Relaxed structures from a DFT study of the reaction N2H4 → NH2* + NH2* (dissociative adsorption) on bare Mo(110)

They can include metastable forms and reference structures, such as a clean host or a free molecule. Learned potentials proposed many of the starting structures, and made any amorphous part.

A slab (H4Mo64N2), relaxed in r2SCAN+rVV10 with the first 32 atoms held:
70
Lattice="10.8912 0 0 -3.6304 10.2683 0 0 0 22.5" pbc="T T F"
Mo 0.908 1.284 6
Mo 3.63 1.284 6
Mo 6.353 1.284 6
Mo 9.076 1.284 6
Mo 0 3.851 6
Mo 2.723 3.851 6
Mo 5.446 3.851 6
Mo 8.168 3.851 6
Mo -0.908 6.418 6
Mo 1.815 6.418 6
Mo 4.538 6.418 6
Mo 7.261 6.418 6
Mo -1.815 8.985 6
Mo 0.908 8.985 6
Mo 3.63 8.985 6
Mo 6.353 8.985 6
Mo 0 0 8.223
Mo 2.723 0 8.223
Mo 5.446 0 8.223
Mo 8.168 0 8.223
Mo -0.908 2.567 8.223
Mo 1.815 2.567 8.223
Mo 4.538 2.567 8.223
Mo 7.261 2.567 8.223
Mo -1.815 5.134 8.223
Mo 0.908 5.134 8.223
Mo 3.63 5.134 8.223
Mo 6.353 5.134 8.223
Mo -2.723 7.701 8.223
Mo 0 7.701 8.223
Mo 2.723 7.701 8.223
Mo 5.446 7.701 8.223
Mo 0.903 1.285 10.445
Mo 9.08 1.282 10.444
Mo 5.445 3.863 10.443
Mo 0.909 8.972 10.443
Mo 3.644 1.278 10.462
Mo 6.339 1.29 10.462
Mo 2.737 3.844 10.455
Mo 0.001 3.853 10.45
Mo 8.171 3.851 10.454
Mo -0.907 6.419 10.457
Mo 1.816 6.415 10.452
Mo 4.538 6.421 10.452
Mo 7.26 6.417 10.457
Mo -1.817 8.984 10.454
Mo 3.616 8.992 10.454
Mo 6.352 8.982 10.451
Mo 7.293 2.591 12.549
Mo -0.938 10.244 12.549
Mo 8.19 0.012 12.576
Mo 10.884 0.004 12.595
Mo -0.9 2.564 12.594
Mo 1.794 2.556 12.577
Mo -1.816 5.14 12.593
Mo 0.912 5.133 12.59
Mo 3.638 5.123 12.587
Mo 6.358 5.145 12.592
Mo -0.004 7.691 12.593
Mo 2.716 7.712 12.587
Mo 5.441 7.702 12.59
Mo 8.169 7.696 12.593
Mo 4.519 2.584 12.672
Mo 1.835 10.25 12.673
N 5.31 0.628 14.872
N 4.675 1.941 14.872
H 6.294 0.763 15.1
H 3.691 1.805 15.103
H 4.885 0.014 15.565
H 5.102 2.555 15.564

A slab (H4Mo64N2), relaxed in r2SCAN+rVV10 with the first 32 atoms held:
70
Lattice="10.8912 0 0 -3.6304 10.2683 0 0 0 22.5" pbc="T T F"
Mo 0.908 1.284 6
Mo 3.63 1.284 6
Mo 6.353 1.284 6
Mo 9.076 1.284 6
Mo 0 3.851 6
Mo 2.723 3.851 6
Mo 5.446 3.851 6
Mo 8.168 3.851 6
Mo -0.908 6.418 6
Mo 1.815 6.418 6
Mo 4.538 6.418 6
Mo 7.261 6.418 6
Mo -1.815 8.985 6
Mo 0.908 8.985 6
Mo 3.63 8.985 6
Mo 6.353 8.985 6
Mo 0 0 8.223
Mo 2.723 0 8.223
Mo 5.446 0 8.223
Mo 8.168 0 8.223
Mo -0.908 2.567 8.223
Mo 1.815 2.567 8.223
Mo 4.538 2.567 8.223
Mo 7.261 2.567 8.223
Mo -1.815 5.134 8.223
Mo 0.908 5.134 8.223
Mo 3.63 5.134 8.223
Mo 6.353 5.134 8.223
Mo -2.723 7.701 8.223
Mo 0 7.701 8.223
Mo 2.723 7.701 8.223
Mo 5.446 7.701 8.223
Mo 9.076 1.284 10.447
Mo -0.006 3.854 10.443
Mo 5.447 3.857 10.441
Mo 1.815 6.418 10.449
Mo -1.817 8.978 10.441
Mo 3.636 8.981 10.443
Mo 0.913 1.27 10.455
Mo 3.63 1.283 10.457
Mo 6.349 1.297 10.455
Mo 2.737 3.851 10.455
Mo 8.169 3.853 10.457
Mo -0.909 6.415 10.456
Mo 4.539 6.42 10.456
Mo 7.261 6.418 10.458
Mo 0.894 8.985 10.455
Mo 6.352 8.983 10.456
Mo 1.766 2.608 12.535
Mo 1.864 10.228 12.535
Mo 0.004 0.007 12.579
Mo 8.171 -0.001 12.597
Mo 7.257 2.56 12.579
Mo 9.981 2.567 12.597
Mo -1.816 5.135 12.588
Mo 0.901 5.144 12.597
Mo 3.63 5.123 12.586
Mo 6.35 5.132 12.594
Mo -2.72 7.704 12.594
Mo 0.001 7.711 12.586
Mo 2.729 7.692 12.597
Mo 5.445 7.7 12.588
Mo 2.764 0.027 12.687
Mo 4.495 2.54 12.687
N 3.098 0.781 14.878
N 4.169 1.782 14.877
H 2.227 1.273 15.086
H 5.041 1.289 15.083
H 3.255 0.093 15.616
H 4.013 2.47 15.616

A slab (H4Mo64N2), relaxed in r2SCAN+rVV10 with the first 32 atoms held:
70
Lattice="10.8912 0 0 -3.6304 10.2683 0 0 0 22.5" pbc="T T F"
Mo 0.908 1.284 6
Mo 3.63 1.284 6
Mo 6.353 1.284 6
Mo 9.076 1.284 6
Mo 0 3.851 6
Mo 2.723 3.851 6
Mo 5.446 3.851 6
Mo 8.168 3.851 6
Mo -0.908 6.418 6
Mo 1.815 6.418 6
Mo 4.538 6.418 6
Mo 7.261 6.418 6
Mo -1.815 8.985 6
Mo 0.908 8.985 6
Mo 3.63 8.985 6
Mo 6.353 8.985 6
Mo 0 0 8.223
Mo 2.723 0 8.223
Mo 5.446 0 8.223
Mo 8.168 0 8.223
Mo -0.908 2.567 8.223
Mo 1.815 2.567 8.223
Mo 4.538 2.567 8.223
Mo 7.261 2.567 8.223
Mo -1.815 5.134 8.223
Mo 0.908 5.134 8.223
Mo 3.63 5.134 8.223
Mo 6.353 5.134 8.223
Mo -2.723 7.701 8.223
Mo 0 7.701 8.223
Mo 2.723 7.701 8.223
Mo 5.446 7.701 8.223
Mo 0.896 1.282 10.449
Mo 5.457 3.851 10.449
Mo 1.811 6.421 10.444
Mo 0.911 8.983 10.443
Mo 3.622 1.294 10.462
Mo 6.343 1.292 10.453
Mo 9.074 1.283 10.451
Mo 0.01 3.842 10.452
Mo 2.731 3.84 10.462
Mo 8.17 3.85 10.451
Mo -0.909 6.416 10.451
Mo 4.539 6.421 10.453
Mo 7.26 6.415 10.456
Mo -1.815 8.982 10.453
Mo 3.632 8.986 10.451
Mo 6.354 8.987 10.456
Mo 3.64 5.185 12.539
Mo -0.917 10.218 12.538
Mo 8.162 0.005 12.587
Mo -0.899 2.562 12.591
Mo 7.25 2.574 12.589
Mo -1.809 5.13 12.588
Mo 0.917 5.143 12.587
Mo 6.358 5.144 12.591
Mo 0.011 7.688 12.592
Mo 2.712 7.716 12.592
Mo 5.458 7.703 12.595
Mo 8.156 7.699 12.596
Mo 1.806 10.258 12.589
Mo 7.255 10.257 12.591
Mo 4.577 2.529 12.676
Mo 1.774 2.603 12.672
N 2.466 2.385 14.847
N 3.878 2.75 14.849
H 2.406 1.393 15.076
H 3.937 3.742 15.078
H 1.948 2.913 15.549
H 4.393 2.222 15.554

A slab (H4Mo64N2), relaxed in r2SCAN+rVV10 with the first 32 atoms held:
70
Lattice="10.8912 0 0 -3.6304 10.2683 0 0 0 22.5" pbc="T T F"
Mo 0.908 1.284 6
Mo 3.63 1.284 6
Mo 6.353 1.284 6
Mo 9.076 1.284 6
Mo 0 3.851 6
Mo 2.723 3.851 6
Mo 5.446 3.851 6
Mo 8.168 3.851 6
Mo -0.908 6.418 6
Mo 1.815 6.418 6
Mo 4.538 6.418 6
Mo 7.261 6.418 6
Mo -1.815 8.985 6
Mo 0.908 8.985 6
Mo 3.63 8.985 6
Mo 6.353 8.985 6
Mo 0 0 8.223
Mo 2.723 0 8.223
Mo 5.446 0 8.223
Mo 8.168 0 8.223
Mo -0.908 2.567 8.223
Mo 1.815 2.567 8.223
Mo 4.538 2.567 8.223
Mo 7.261 2.567 8.223
Mo -1.815 5.134 8.223
Mo 0.908 5.134 8.223
Mo 3.63 5.134 8.223
Mo 6.353 5.134 8.223
Mo -2.723 7.701 8.223
Mo 0 7.701 8.223
Mo 2.723 7.701 8.223
Mo 5.446 7.701 8.223
Mo 6.354 1.293 10.437
Mo 1.814 6.408 10.436
Mo 0.909 8.984 10.436
Mo 3.629 8.986 10.437
Mo 0.894 1.289 10.454
Mo 3.62 1.291 10.467
Mo 9.076 1.287 10.45
Mo 0.005 3.843 10.453
Mo 2.724 3.841 10.475
Mo 5.444 3.86 10.475
Mo 8.163 3.859 10.453
Mo -0.907 6.415 10.451
Mo 4.548 6.41 10.467
Mo 7.274 6.413 10.454
Mo -1.815 8.982 10.46
Mo 6.353 8.988 10.46
Mo 5.474 7.764 12.547
Mo -0.936 10.206 12.547
Mo 0.004 0.017 12.589
Mo 8.153 0.016 12.58
Mo 4.526 2.456 12.639
Mo -0.891 2.566 12.585
Mo 7.23 2.568 12.581
Mo 0.938 5.133 12.581
Mo 9.06 5.136 12.585
Mo 3.643 5.245 12.639
Mo 0.015 7.685 12.58
Mo 2.718 7.72 12.57
Mo 8.164 7.685 12.589
Mo 1.82 10.25 12.57
Mo 1.805 2.609 12.687
Mo 6.363 5.093 12.687
N 3.185 2.517 14.352
N 4.984 5.182 14.352
H 3.106 3.342 14.943
H 5.063 4.358 14.942
H 3.202 1.701 14.956
H 4.968 5.998 14.956

A slab (H4Mo64N2), relaxed in r2SCAN+rVV10 with the first 32 atoms held:
70
Lattice="10.8912 0 0 -3.6304 10.2683 0 0 0 22.5" pbc="T T F"
Mo 0.908 1.284 6
Mo 3.63 1.284 6
Mo 6.353 1.284 6
Mo 9.076 1.284 6
Mo 0 3.851 6
Mo 2.723 3.851 6
Mo 5.446 3.851 6
Mo 8.168 3.851 6
Mo -0.908 6.418 6
Mo 1.815 6.418 6
Mo 4.538 6.418 6
Mo 7.261 6.418 6
Mo -1.815 8.985 6
Mo 0.908 8.985 6
Mo 3.63 8.985 6
Mo 6.353 8.985 6
Mo 0 0 8.223
Mo 2.723 0 8.223
Mo 5.446 0 8.223
Mo 8.168 0 8.223
Mo -0.908 2.567 8.223
Mo 1.815 2.567 8.223
Mo 4.538 2.567 8.223
Mo 7.261 2.567 8.223
Mo -1.815 5.134 8.223
Mo 0.908 5.134 8.223
Mo 3.63 5.134 8.223
Mo 6.353 5.134 8.223
Mo -2.723 7.701 8.223
Mo 0 7.701 8.223
Mo 2.723 7.701 8.223
Mo 5.446 7.701 8.223
Mo 6.344 1.28 10.437
Mo 9.075 1.285 10.437
Mo 8.17 3.849 10.437
Mo 0.009 3.855 10.437
Mo 0.918 1.277 10.467
Mo 3.621 1.282 10.475
Mo 2.732 3.852 10.475
Mo 5.435 3.858 10.467
Mo -0.904 6.419 10.451
Mo 1.825 6.415 10.453
Mo 4.528 6.428 10.454
Mo 7.264 6.419 10.46
Mo -1.806 8.974 10.454
Mo 0.898 8.987 10.453
Mo 3.627 8.984 10.451
Mo 6.35 8.984 10.46
Mo 6.403 5.182 12.547
Mo 7.211 10.221 12.547
Mo 5.434 0.029 12.581
Mo 8.148 0.009 12.58
Mo 1.715 2.519 12.64
Mo 4.639 2.616 12.639
Mo 7.28 2.569 12.57
Mo 9.964 2.565 12.57
Mo -1.795 5.125 12.58
Mo 0.919 5.106 12.581
Mo -2.708 7.71 12.589
Mo -0.008 7.716 12.585
Mo 2.73 7.687 12.585
Mo 5.431 7.692 12.589
Mo 2.765 0.004 12.687
Mo 3.588 5.13 12.687
N 2.22 1.274 14.352
N 4.135 3.86 14.352
H 3.023 1.475 14.943
H 3.332 3.658 14.943
H 1.445 1.018 14.956
H 4.91 4.115 14.955

A slab (H4Mo64N2), relaxed in r2SCAN+rVV10 with the first 32 atoms held:
70
Lattice="10.8912 0 0 -3.6304 10.2683 0 0 0 22.5" pbc="T T F"
Mo 0.908 1.284 6
Mo 3.63 1.284 6
Mo 6.353 1.284 6
Mo 9.076 1.284 6
Mo 0 3.851 6
Mo 2.723 3.851 6
Mo 5.446 3.851 6
Mo 8.168 3.851 6
Mo -0.908 6.418 6
Mo 1.815 6.418 6
Mo 4.538 6.418 6
Mo 7.261 6.418 6
Mo -1.815 8.985 6
Mo 0.908 8.985 6
Mo 3.63 8.985 6
Mo 6.353 8.985 6
Mo 0 0 8.223
Mo 2.723 0 8.223
Mo 5.446 0 8.223
Mo 8.168 0 8.223
Mo -0.908 2.567 8.223
Mo 1.815 2.567 8.223
Mo 4.538 2.567 8.223
Mo 7.261 2.567 8.223
Mo -1.815 5.134 8.223
Mo 0.908 5.134 8.223
Mo 3.63 5.134 8.223
Mo 6.353 5.134 8.223
Mo -2.723 7.701 8.223
Mo 0 7.701 8.223
Mo 2.723 7.701 8.223
Mo 5.446 7.701 8.223
Mo 3.634 1.28 10.447
Mo 9.063 1.285 10.449
Mo 8.176 3.837 10.44
Mo -0.911 6.42 10.438
Mo 4.531 6.433 10.449
Mo -1.811 8.983 10.444
Mo 0.897 1.293 10.468
Mo 6.339 1.288 10.452
Mo 0.006 3.842 10.453
Mo 2.749 3.842 10.466
Mo 5.43 3.855 10.468
Mo 1.826 6.415 10.457
Mo 7.258 6.415 10.456
Mo 0.913 8.984 10.45
Mo 3.627 8.988 10.457
Mo 6.354 8.986 10.461
Mo 0.911 5.183 12.54
Mo 6.398 5.159 12.546
Mo 5.428 0.026 12.585
Mo 8.156 0.011 12.585
Mo 1.779 2.499 12.631
Mo 7.287 2.572 12.573
Mo -1.794 5.133 12.573
Mo -2.71 7.7 12.586
Mo -0.006 7.712 12.583
Mo 2.748 7.689 12.593
Mo 5.422 7.702 12.59
Mo -0.9 10.248 12.577
Mo 7.248 10.207 12.55
Mo -0.912 2.611 12.679
Mo 4.549 2.581 12.683
Mo 3.607 5.127 12.682
N 0.459 2.564 14.362
N 4.059 3.851 14.371
H 0.493 1.748 14.967
H 0.374 3.385 14.954
H 3.265 3.628 14.965
H 4.849 4.053 14.977

A slab (H4Mo64N2), relaxed in r2SCAN+rVV10 with the first 32 atoms held:
70
Lattice="10.8912 0 0 -3.6304 10.2683 0 0 0 22.5" pbc="T T F"
Mo 0.908 1.284 6
Mo 3.63 1.284 6
Mo 6.353 1.284 6
Mo 9.076 1.284 6
Mo 0 3.851 6
Mo 2.723 3.851 6
Mo 5.446 3.851 6
Mo 8.168 3.851 6
Mo -0.908 6.418 6
Mo 1.815 6.418 6
Mo 4.538 6.418 6
Mo 7.261 6.418 6
Mo -1.815 8.985 6
Mo 0.908 8.985 6
Mo 3.63 8.985 6
Mo 6.353 8.985 6
Mo 0 0 8.223
Mo 2.723 0 8.223
Mo 5.446 0 8.223
Mo 8.168 0 8.223
Mo -0.908 2.567 8.223
Mo 1.815 2.567 8.223
Mo 4.538 2.567 8.223
Mo 7.261 2.567 8.223
Mo -1.815 5.134 8.223
Mo 0.908 5.134 8.223
Mo 3.63 5.134 8.223
Mo 6.353 5.134 8.223
Mo -2.723 7.701 8.223
Mo 0 7.701 8.223
Mo 2.723 7.701 8.223
Mo 5.446 7.701 8.223
Mo 6.353 1.293 10.437
Mo 1.815 6.408 10.437
Mo 0.909 8.983 10.436
Mo 3.629 8.986 10.437
Mo 0.894 1.289 10.454
Mo 3.62 1.291 10.467
Mo 9.075 1.286 10.451
Mo 0.005 3.843 10.452
Mo 2.724 3.841 10.474
Mo 5.443 3.86 10.474
Mo 8.163 3.858 10.452
Mo -0.907 6.415 10.45
Mo 4.548 6.41 10.467
Mo 7.274 6.413 10.454
Mo -1.815 8.983 10.46
Mo 6.353 8.987 10.459
Mo 5.474 7.764 12.546
Mo -0.936 10.206 12.547
Mo 0.003 0.016 12.589
Mo 8.154 0.017 12.58
Mo 4.526 2.457 12.64
Mo -0.891 2.565 12.585
Mo 7.23 2.569 12.58
Mo 0.937 5.133 12.58
Mo 9.059 5.136 12.585
Mo 3.642 5.245 12.639
Mo 0.015 7.685 12.579
Mo 2.719 7.721 12.571
Mo 8.164 7.684 12.589
Mo 1.82 10.249 12.57
Mo 1.806 2.609 12.686
Mo 6.363 5.093 12.686
N 3.183 2.517 14.352
N 4.984 5.188 14.352
H 3.106 3.34 14.944
H 5.063 4.365 14.944
H 3.202 1.7 14.955
H 4.963 6.005 14.954
